Relaxed crystal structures

BeRh2S4 (Fd-3m), relaxed in r2SCAN:
{"group": "Fd-3m", "origin": 2, "cell": {"a": 9.679}, "sites": [["Be", "8a", 0.125, 0.125, 0.125], ["Rh", "16d", 0.5, 0.5, 0.5], ["S", "32e", 0.2554, 0.2554, 0.2554]]}

Hg2Pt3S8 (R-3m), relaxed in r2SCAN:
{"group": "R-3m", "cell": {"a": 7.319, "c": 17.8}, "sites": [["Pt", "9e", 0.5, 0, 0], ["Hg", "6c", 0, 0, 0.0843], ["S", "6c", 0, 0, 0.2673], ["S", "18h", 0.192, 0.808, 0.0777]]}

Cd2Pt3S8 (R-3m), relaxed in r2SCAN:
{"group": "R-3m", "cell": {"a": 7.34, "c": 17.26}, "sites": [["Pt", "9e", 0.5, 0, 0], ["Cd", "6c", 0, 0, 0.0896], ["S", "6c", 0, 0, 0.2656], ["S", "18h", 0.191, 0.809, 0.0789]]}

HgIr2S5 (C2/m), relaxed in r2SCAN:
{"group": "C2/m", "cell": {"a": 16.367, "b": 3.622, "c": 13.813, "beta": 126.08}, "sites": [["Hg", "4i", 0.9783, 0, 0.8629], ["Ir", "4i", 0.2477, 0, 0.8839], ["Ir", "4i", 0.2416, 0, 0.6067], ["S", "4i", 0.3451, 0, 0.8121], ["S", "4i", 0.6482, 0, 0.7564], ["S", "4i", 0.6429, 0, 0.5962], ["S", "4i", 0.8351, 0, 0.0201], ["S", "4i", 0.8363, 0, 0.6047]]}

HgRh2S4 (P2/m), relaxed in r2SCAN:
{"group": "P2/m", "cell": {"a": 6.136, "b": 3.549, "c": 6.773, "beta": 91.57}, "sites": [["Rh", "1a", 0, 0, 0], ["Rh", "1e", 0.5, 0.5, 0], ["Hg", "1g", 0.5, 0, 0.5], ["S", "2m", 0.3398, 0, 0.1682], ["S", "2n", 0.8375, 0.5, 0.1862]]}

HgRh2S4 (P-3m1), relaxed in r2SCAN:
{"group": "P-3m1", "cell": {"a": 7.048, "c": 6.795}, "sites": [["Rh", "1a", 0, 0, 0], ["Rh", "3e", 0.5, 0, 0], ["Hg", "2d", "1/3", "2/3", 0.4671], ["S", "2d", "1/3", "2/3", 0.8301], ["S", "6i", 0.1701, 0.8299, 0.1837]]}
